Relaxed structures from a DFT study of Cu on Rh's site at the 1/2⟨110⟩ 60° dislocation in Rh (Fm-3m)

They can include metastable forms and reference structures, such as a clean host or a free molecule. Learned potentials proposed many of the starting structures, and made any amorphous part.

The defect in the dipole's cell (CuRh629), relaxed in PBEsol with the first 420 atoms held:
630
Lattice="40.6923 0 -0.6684 1.2043 26.2167 0.6924 0 0 8.0214" pbc="T T T"
Rh 19.523 1.009 -0.283
Rh 24.29 0.858 -0.246
Rh 25.884 3.016 -0.175
Rh 21.156 3.115 -0.21
Rh 22.783 5.244 -0.15
Rh 38.204 7.618 -0.202
Rh 30.61 3.037 -0.112
Rh 35.337 3.162 -0.056
Rh 27.461 5.187 -0.125
Rh 32.133 5.243 -0.098
Rh 36.815 5.379 -0.078
Rh 24.398 7.395 -0.107
Rh 29.011 7.377 -0.102
Rh 19.806 7.525 -0.113
Rh 33.62 7.463 -0.122
Rh 25.966 9.565 -0.075
Rh 21.406 9.667 -0.066
Rh 40.088 3.338 0.003
Rh 22.964 11.813 -0.026
Rh 23.121 18.385 0.141
Rh 2.021 7.829 0.24
Rh 22.22 22.829 0.285
Rh 23.88 24.935 0.37
Rh 0.868 5.543 0.703
Rh 2.701 1.299 0.774
Rh 7.524 1.367 0.937
Rh 4.237 3.482 0.891
Rh 17.13 1.117 1.041
Rh 12.33 1.321 1.006
Rh 9.119 3.534 1.036
Rh 40.47 7.722 1.049
Rh 21.91 0.917 1.071
Rh 23.523 3.05 1.142
Rh 18.78 3.206 1.115
Rh 13.991 3.427 1.091
Rh 5.761 5.64 1.101
Rh 28.246 3.013 1.191
Rh 25.124 5.201 1.198
Rh 29.797 5.202 1.227
Rh 20.435 5.313 1.179
Rh 34.471 5.305 1.249
Rh 15.682 5.508 1.171
Rh 10.679 5.668 1.161
Rh 22.096 7.448 1.227
Rh 26.704 7.371 1.234
Rh 31.317 7.41 1.23
Rh 35.918 7.533 1.186
Rh 17.535 7.624 1.223
Rh 13.092 7.872 1.235
Rh 32.972 3.09 1.255
Rh 37.709 3.246 1.306
Rh 39.172 5.462 1.281
Rh 8.712 7.89 1.279
Rh 23.683 9.601 1.267
Rh 19.139 9.757 1.275
Rh 14.644 9.988 1.295
Rh 10.167 10.113 1.344
Rh 25.233 11.763 1.299
Rh 20.701 11.896 1.32
Rh 16.198 12.118 1.341
Rh 4.257 7.856 1.431
Rh 5.706 10.07 1.444
Rh 7.198 12.293 1.428
Rh 11.697 12.292 1.371
Rh 22.263 14.033 1.359
Rh 17.765 14.255 1.383
Rh 13.247 14.443 1.402
Rh 8.709 14.504 1.432
Rh 19.325 16.389 1.43
Rh 14.805 16.59 1.442
Rh 2.382 25.305 1.436
Rh 2.685 12.212 1.54
Rh 4.172 14.444 1.496
Rh 5.676 16.668 1.478
Rh 10.244 16.691 1.451
Rh 20.916 18.511 1.486
Rh 16.405 18.732 1.489
Rh 7.199 18.879 1.478
Rh 11.812 18.861 1.483
Rh 22.987 20.644 1.546
Rh 18.137 20.854 1.539
Rh 4.077 21.012 1.474
Rh 13.427 21.012 1.526
Rh 8.749 21.069 1.501
Rh 5.6 23.218 1.488
Rh 7.151 25.407 1.544
Rh 1.209 9.975 1.613
Rh 19.818 22.943 1.608
Rh 15.054 23.141 1.586
Rh 10.326 23.24 1.551
Rh 11.919 25.398 1.622
Rh 21.478 25.03 1.687
Rh 16.687 25.248 1.658
Rh 0.304 1.219 2.051
Rh 1.797 3.434 2.077
Rh 5.11 1.342 2.204
Rh 9.931 1.367 2.315
Rh 6.673 3.512 2.323
Rh 3.327 5.594 2.303
Rh 24.29 0.858 2.428
Rh 19.523 1.009 2.391
Rh 14.732 1.227 2.363
Rh 16.392 3.313 2.441
Rh 11.568 3.517 2.406
Rh 25.884 3.016 2.499
Rh 21.156 3.115 2.464
Rh 22.783 5.244 2.524
Rh 27.461 5.187 2.549
Rh 18.073 5.403 2.511
Rh 13.223 5.612 2.504
Rh 8.193 5.663 2.482
Rh 38.204 7.618 2.472
Rh 30.61 3.037 2.562
Rh 35.337 3.162 2.617
Rh 32.133 5.243 2.576
Rh 36.815 5.379 2.596
Rh 24.398 7.395 2.567
Rh 29.011 7.377 2.572
Rh 19.806 7.525 2.561
Rh 33.62 7.463 2.552
Rh 15.296 7.746 2.563
Rh 10.905 7.923 2.589
Rh 25.966 9.565 2.599
Rh 21.406 9.667 2.608
Rh 16.886 9.868 2.619
Rh 22.964 11.813 2.648
Rh 40.088 3.338 2.677
Rh 6.492 7.859 2.666
Rh 7.936 10.096 2.723
Rh 12.404 10.082 2.652
Rh 18.446 12.002 2.666
Rh 13.949 12.223 2.691
Rh 9.446 12.31 2.731
Rh 20.013 14.139 2.709
Rh 15.511 14.36 2.73
Rh 4.946 12.263 2.812
Rh 6.442 14.485 2.795
Rh 10.978 14.492 2.751
Rh 21.568 16.268 2.755
Rh 17.072 16.499 2.775
Rh 7.96 16.694 2.798
Rh 12.528 16.655 2.783
Rh 23.121 18.385 2.815
Rh 18.676 18.633 2.826
Rh 4.893 18.845 2.82
Rh 14.114 18.809 2.823
Rh 9.506 18.885 2.816
Rh 6.413 21.054 2.822
Rh 3.238 23.165 2.794
Rh 4.764 25.371 2.82
Rh 2.021 7.829 2.913
Rh 3.464 10.04 2.855
Rh 20.527 20.749 2.879
Rh 15.775 20.943 2.871
Rh 11.086 21.055 2.852
Rh 17.43 23.051 2.935
Rh 7.963 23.243 2.859
Rh 12.687 23.206 2.908
Rh 9.538 25.418 2.928
Rh 22.22 22.829 2.959
Rh 23.88 24.935 3.044
Rh 19.08 25.14 3.009
Rh 14.3 25.339 2.979
Rh 2.701 1.299 3.447
Rh 0.868 5.543 3.376
Rh 7.524 1.367 3.611
Rh 4.237 3.482 3.565
Rh 21.91 0.917 3.744
Rh 17.13 1.117 3.714
Rh 12.33 1.321 3.679
Rh 9.119 3.534 3.71
Rh 40.47 7.722 3.722
Rh 23.523 3.05 3.816
Rh 18.78 3.206 3.788
Rh 13.991 3.427 3.765
Rh 15.682 5.508 3.845
Rh 5.761 5.64 3.775
Rh 10.679 5.668 3.835
Rh 28.247 3.013 3.864
Rh 32.972 3.09 3.929
Rh 25.124 5.201 3.871
Rh 29.797 5.202 3.901
Rh 20.435 5.313 3.852
Rh 34.471 5.305 3.923
Rh 22.096 7.448 3.901
Rh 26.704 7.371 3.908
Rh 31.317 7.41 3.904
Rh 35.918 7.533 3.86
Rh 17.535 7.624 3.897
Rh 13.092 7.872 3.909
Rh 23.683 9.601 3.941
Rh 19.139 9.757 3.949
Rh 37.709 3.246 3.98
Rh 39.172 5.462 3.955
Rh 8.712 7.89 3.953
Rh 14.644 9.988 3.969
Rh 10.167 10.113 4.018
Rh 25.233 11.763 3.972
Rh 20.7 11.896 3.994
Rh 16.198 12.118 4.015
Rh 11.697 12.292 4.044
Rh 22.263 14.033 4.033
Rh 4.257 7.856 4.105
Rh 5.706 10.07 4.117
Rh 7.198 12.293 4.102
Rh 17.765 14.255 4.057
Rh 13.247 14.443 4.076
Rh 8.709 14.504 4.106
Rh 19.325 16.389 4.104
Rh 14.805 16.59 4.116
Rh 10.244 16.691 4.125
Rh 4.077 21.012 4.148
Rh 2.382 25.305 4.11
Rh 2.685 12.212 4.213
Rh 4.172 14.444 4.17
Rh 5.676 16.668 4.152
Rh 20.916 18.511 4.16
Rh 16.405 18.732 4.162
Rh 7.199 18.879 4.152
Rh 11.812 18.861 4.156
Rh 22.987 20.644 4.22
Rh 18.137 20.854 4.213
Rh 13.427 21.012 4.2
Rh 8.749 21.069 4.175
Rh 5.6 23.218 4.161
Rh 10.326 23.24 4.225
Rh 7.151 25.407 4.217
Rh 1.209 9.975 4.286
Rh 19.818 22.943 4.282
Rh 15.054 23.141 4.26
Rh 16.687 25.248 4.332
Rh 11.919 25.398 4.295
Rh 21.478 25.03 4.36
Rh 0.304 1.219 4.725
Rh 1.797 3.434 4.751
Rh 5.11 1.342 4.877
Rh 14.732 1.227 5.036
Rh 9.931 1.367 4.989
Rh 6.672 3.512 4.996
Rh 3.327 5.594 4.977
Rh 24.29 0.858 5.102
Rh 19.523 1.009 5.065
Rh 21.156 3.115 5.138
Rh 16.392 3.313 5.115
Rh 11.568 3.517 5.079
Rh 38.204 7.618 5.146
Rh 25.884 3.016 5.173
Rh 30.61 3.037 5.236
Rh 22.783 5.244 5.198
Rh 27.461 5.187 5.223
Rh 32.133 5.243 5.25
Rh 18.073 5.403 5.184
Rh 13.223 5.612 5.177
Rh 8.193 5.663 5.156
Rh 24.398 7.395 5.241
Rh 29.011 7.377 5.246
Rh 19.806 7.525 5.234
Rh 33.62 7.463 5.226
Rh 15.296 7.746 5.237
Rh 35.337 3.162 5.291
Rh 40.088 3.338 5.35
Rh 36.815 5.379 5.27
Rh 6.492 7.859 5.34
Rh 10.905 7.923 5.263
Rh 25.966 9.565 5.272
Rh 21.406 9.667 5.282
Rh 16.886 9.868 5.293
Rh 12.404 10.082 5.325
Rh 22.964 11.813 5.321
Rh 18.446 12.002 5.34
Rh 7.936 10.096 5.397
Rh 13.949 12.223 5.365
Rh 9.446 12.31 5.404
Rh 20.013 14.139 5.382
Rh 15.511 14.36 5.403
Rh 10.978 14.492 5.425
Rh 21.568 16.268 5.429
Rh 17.072 16.499 5.448
Rh 3.464 10.04 5.529
Rh 4.946 12.263 5.486
Rh 6.442 14.485 5.469
Rh 7.96 16.694 5.472
Rh 12.528 16.655 5.456
Rh 23.121 18.385 5.488
Rh 18.676 18.633 5.5
Rh 4.893 18.845 5.494
Rh 14.114 18.809 5.497
Rh 9.506 18.885 5.49
Rh 15.775 20.943 5.544
Rh 6.413 21.054 5.496
Rh 11.086 21.055 5.526
Rh 3.238 23.165 5.468
Rh 7.963 23.243 5.533
Rh 4.764 25.371 5.494
Rh 2.021 7.829 5.587
Rh 20.527 20.749 5.552
Rh 22.22 22.829 5.633
Rh 17.43 23.051 5.608
Rh 12.687 23.206 5.582
Rh 9.538 25.418 5.602
Rh 23.88 24.935 5.718
Rh 19.08 25.14 5.682
Rh 14.3 25.339 5.653
Rh 0.868 5.543 6.05
Rh 2.701 1.299 6.121
Rh 4.237 3.482 6.239
Rh 7.524 1.367 6.284
Rh 21.91 0.917 6.418
Rh 17.13 1.117 6.388
Rh 12.33 1.321 6.353
Rh 13.991 3.427 6.438
Rh 9.119 3.534 6.383
Rh 5.761 5.64 6.449
Rh 40.47 7.722 6.396
Rh 23.523 3.05 6.489
Rh 28.247 3.013 6.538
Rh 18.78 3.206 6.462
Rh 25.124 5.201 6.545
Rh 20.435 5.313 6.526
Rh 15.682 5.508 6.518
Rh 10.679 5.668 6.509
Rh 35.918 7.533 6.533
Rh 32.972 3.09 6.603
Rh 29.797 5.202 6.575
Rh 34.471 5.305 6.596
Rh 39.172 5.462 6.629
Rh 22.096 7.448 6.574
Rh 26.704 7.371 6.581
Rh 31.317 7.41 6.577
Rh 17.535 7.624 6.571
Rh 8.712 7.89 6.627
Rh 13.092 7.872 6.583
Rh 23.683 9.601 6.614
Rh 19.139 9.757 6.622
Rh 14.644 9.988 6.643
Rh 25.233 11.763 6.646
Rh 37.709 3.246 6.654
Rh 10.167 10.113 6.691
Rh 20.701 11.896 6.667
Rh 16.198 12.118 6.689
Rh 11.697 12.292 6.718
Rh 22.263 14.033 6.706
Rh 17.765 14.255 6.731
Rh 4.257 7.856 6.778
Rh 5.706 10.071 6.791
Rh 7.198 12.293 6.775
Rh 4.172 14.444 6.843
Rh 13.247 14.443 6.75
Rh 8.709 14.504 6.78
Rh 19.325 16.389 6.778
Rh 14.805 16.59 6.79
Rh 5.676 16.668 6.826
Rh 10.244 16.691 6.799
Rh 20.916 18.511 6.834
Rh 16.405 18.732 6.836
Rh 7.199 18.879 6.826
Rh 11.812 18.861 6.83
Rh 4.077 21.012 6.821
Rh 8.749 21.069 6.848
Rh 5.6 23.218 6.835
Rh 2.382 25.305 6.784
Rh 2.685 12.212 6.887
Rh 22.987 20.644 6.893
Rh 18.137 20.854 6.886
Rh 13.427 21.012 6.874
Rh 15.054 23.141 6.934
Rh 10.326 23.24 6.898
Rh 7.151 25.407 6.891
Rh 1.209 9.975 6.96
Rh 19.818 22.943 6.956
Rh 21.478 25.03 7.035
Rh 16.687 25.248 7.006
Rh 11.919 25.398 6.969
Rh 0.304 1.219 7.398
Rh 1.797 3.434 7.424
Rh 5.11 1.342 7.551
Rh 14.732 1.227 7.71
Rh 9.931 1.367 7.662
Rh 6.672 3.512 7.67
Rh 3.327 5.594 7.651
Rh 16.392 3.313 7.788
Rh 11.568 3.517 7.753
Rh 8.193 5.663 7.829
Rh 18.073 5.403 7.858
Rh 13.223 5.612 7.851
Rh 15.296 7.746 7.911
Rh 10.905 7.924 7.936
Rh 6.492 7.859 8.014
Rh 16.886 9.868 7.967
Rh 12.404 10.082 7.999
Rh 18.446 12.002 8.014
Rh 13.949 12.223 8.038
Rh 7.936 10.096 8.07
Rh 9.446 12.31 8.078
Rh 20.013 14.139 8.057
Rh 15.511 14.36 8.078
Rh 6.442 14.485 8.143
Rh 10.978 14.492 8.1
Rh 21.568 16.268 8.102
Rh 17.072 16.499 8.123
Rh 7.96 16.694 8.146
Rh 12.528 16.655 8.131
Rh 3.238 23.165 8.142
Rh 3.464 10.04 8.202
Rh 4.946 12.263 8.16
Rh 18.676 18.633 8.174
Rh 4.893 18.845 8.168
Rh 14.114 18.809 8.171
Rh 9.506 18.885 8.164
Rh 20.527 20.749 8.227
Rh 15.775 20.943 8.219
Rh 6.413 21.054 8.171
Rh 11.086 21.055 8.2
Rh 7.963 23.243 8.207
Rh 4.764 25.371 8.168
Rh 17.43 23.051 8.283
Rh 12.687 23.206 8.256
Rh 14.3 25.339 8.327
Rh 9.538 25.418 8.276
Rh 19.08 25.14 8.357
Rh 39.64 9.877 -0.299
Rh 29.057 0.849 -0.174
Rh 35.098 9.699 -0.167
Rh 36.58 11.946 -0.227
Rh 33.826 0.947 -0.066
Rh 30.534 9.588 -0.098
Rh 27.504 11.754 -0.051
Rh 32.039 11.812 -0.11
Rh 33.529 14.045 -0.146
Rh 38.597 1.121 0.004
Rh 24.516 13.965 0.009
Rh 29.019 13.967 -0.04
Rh 26.049 16.143 0.043
Rh 30.518 16.195 -0.044
Rh 31.992 18.42 0.005
Rh 27.505 18.364 0.112
Rh 25.525 20.588 0.22
Rh 30.446 20.616 0.276
Rh 27.087 22.721 0.341
Rh 28.682 24.89 0.434
Rh 31.962 22.775 0.466
Rh 33.505 24.951 0.591
Rh 35.331 20.685 0.653
Rh 36.798 22.902 0.691
Rh 38.288 25.119 0.694
Rh 40.081 20.874 0.778
Rh 41.563 23.091 0.76
Rh 40.326 14.305 0.942
Rh 38.699 18.634 0.906
Rh 38.846 12.042 1.033
Rh 37.263 16.376 1.011
Rh 26.671 0.839 1.119
Rh 37.373 9.78 1.113
Rh 35.794 14.115 1.105
Rh 31.445 0.883 1.223
Rh 32.818 9.634 1.211
Rh 34.31 11.872 1.177
Rh 32.759 16.225 1.225
Cu 34.192 18.431 1.159
Rh 36.208 1.029 1.307
Rh 28.251 9.563 1.254
Rh 29.773 11.778 1.263
Rh 26.768 13.947 1.327
Rh 31.271 14 1.252
Rh 28.282 16.163 1.343
Rh 23.81 16.174 1.403
Rh 29.731 18.4 1.408
Rh 1.112 16.556 1.546
Rh 25.311 18.332 1.469
Rh 2.589 18.792 1.495
Rh 28.012 20.591 1.574
Rh 24.639 22.739 1.646
Rh 32.865 20.643 1.711
Rh 29.529 22.745 1.722
Rh 26.277 24.889 1.734
Rh 31.096 24.913 1.835
Rh 34.398 22.804 1.952
Rh 35.898 25.028 1.989
Rh 37.713 20.784 2.086
Rh 39.187 23.003 2.067
Rh 40.686 25.219 2.066
Rh 40.985 18.721 2.192
Rh 41.111 12.136 2.288
Rh 39.53 16.472 2.271
Rh 36.405 18.525 2.304
Rh 39.64 9.877 2.375
Rh 36.58 11.945 2.446
Rh 38.059 14.21 2.355
Rh 29.057 0.848 2.5
Rh 35.098 9.698 2.507
Rh 33.528 14.042 2.526
Rh 35.004 16.263 2.45
Rh 33.826 0.946 2.607
Rh 30.534 9.588 2.575
Rh 27.503 11.752 2.622
Rh 32.039 11.81 2.564
Rh 29.018 13.966 2.634
Rh 30.513 16.19 2.628
Rh 38.598 1.122 2.678
Rh 24.516 13.965 2.683
Rh 26.049 16.143 2.717
Rh 31.951 18.41 2.681
Rh 3.393 16.621 2.842
Rh 27.505 18.365 2.787
Rh 1.737 20.95 2.798
Rh 1.902 14.384 2.884
Rh 25.525 20.588 2.893
Rh 30.43 20.616 2.948
Rh 27.086 22.721 3.015
Rh 31.962 22.769 3.139
Rh 28.682 24.889 3.108
Rh 35.321 20.696 3.316
Rh 33.505 24.951 3.263
Rh 40.081 20.875 3.449
Rh 36.803 22.908 3.367
Rh 41.562 23.091 3.433
Rh 38.296 25.126 3.368
Rh 40.326 14.304 3.616
Rh 38.686 18.636 3.568
Rh 38.847 12.04 3.707
Rh 37.261 16.377 3.681
Rh 26.672 0.838 3.793
Rh 37.373 9.782 3.788
Rh 35.794 14.112 3.78
Rh 34.185 18.417 3.834
Rh 31.445 0.881 3.896
Rh 28.251 9.562 3.928
Rh 32.817 9.634 3.885
Rh 29.769 11.771 3.937
Rh 34.308 11.866 3.85
Rh 31.269 13.993 3.927
Rh 32.753 16.217 3.891
Rh 36.208 1.03 3.981
Rh 26.768 13.946 4.001
Rh 28.281 16.16 4.017
Rh 23.811 16.174 4.077
Rh 25.312 18.332 4.144
Rh 29.726 18.4 4.082
Rh 1.113 16.556 4.22
Rh 2.589 18.791 4.169
Rh 28.003 20.593 4.25
Rh 24.64 22.74 4.319
Rh 32.855 20.653 4.389
Rh 29.527 22.744 4.396
Rh 26.278 24.889 4.408
Rh 31.096 24.908 4.506
Rh 34.4 22.81 4.627
Rh 39.188 23.006 4.74
Rh 35.898 25.029 4.662
Rh 40.688 25.22 4.74
Rh 37.725 20.789 4.761
Rh 39.532 16.47 4.942
Rh 40.971 18.721 4.862
Rh 39.64 9.876 5.049
Rh 41.112 12.136 4.962
Rh 38.062 14.209 5.027
Rh 36.435 18.526 4.995
Rh 36.577 11.959 5.121
Rh 35.006 16.28 5.126
Rh 29.058 0.848 5.174
Rh 30.534 9.587 5.249
Rh 35.099 9.699 5.181
Rh 32.039 11.812 5.237
Rh 33.528 14.043 5.201
Rh 33.826 0.947 5.281
Rh 27.503 11.753 5.296
Rh 29.018 13.965 5.308
Rh 30.515 16.19 5.303
Rh 31.962 18.414 5.344
Rh 38.598 1.123 5.352
Rh 24.516 13.965 5.357
Rh 26.051 16.144 5.391
Rh 3.393 16.621 5.516
Rh 27.518 18.362 5.463
Rh 1.736 20.949 5.471
Rh 1.902 14.384 5.557
Rh 25.524 20.588 5.568
Rh 30.431 20.615 5.622
Rh 27.086 22.721 5.689
Rh 31.961 22.769 5.814
Rh 28.683 24.889 5.782
Rh 33.503 24.951 5.937
Rh 35.339 20.707 5.998
Rh 36.807 22.912 6.04
Rh 38.297 25.127 6.041
Rh 40.085 20.876 6.125
Rh 41.563 23.092 6.108
Rh 40.326 14.305 6.29
Rh 38.698 18.635 6.251
Rh 38.846 12.041 6.38
Rh 37.267 16.371 6.352
Rh 26.672 0.838 6.466
Rh 37.373 9.781 6.459
Rh 34.309 11.869 6.525
Rh 35.793 14.117 6.454
Rh 34.208 18.426 6.512
Rh 31.445 0.882 6.571
Rh 28.251 9.563 6.602
Rh 32.817 9.634 6.559
Rh 29.77 11.773 6.61
Rh 31.27 13.996 6.601
Rh 32.758 16.224 6.574
Rh 36.209 1.03 6.655
Rh 26.768 13.947 6.675
Rh 23.81 16.174 6.75
Rh 28.283 16.16 6.692
Rh 25.311 18.332 6.817
Rh 29.736 18.401 6.767
Rh 2.587 18.791 6.842
Rh 1.112 16.555 6.893
Rh 28.008 20.593 6.923
Rh 24.64 22.739 6.993
Rh 32.872 20.653 7.065
Rh 29.53 22.744 7.071
Rh 26.277 24.889 7.082
Rh 31.095 24.913 7.182
Rh 34.399 22.811 7.302
Rh 35.898 25.028 7.337
Rh 37.724 20.788 7.436
Rh 39.191 23.006 7.414
Rh 40.687 25.22 7.414
Rh 40.985 18.721 7.538
Rh 41.111 12.137 7.635
Rh 39.531 16.472 7.618
Rh 38.06 14.209 7.702
Rh 36.454 18.516 7.665
Rh 35.009 16.281 7.806
Rh 1.737 20.95 8.145
Rh 1.902 14.384 8.231
Rh 3.392 16.621 8.19
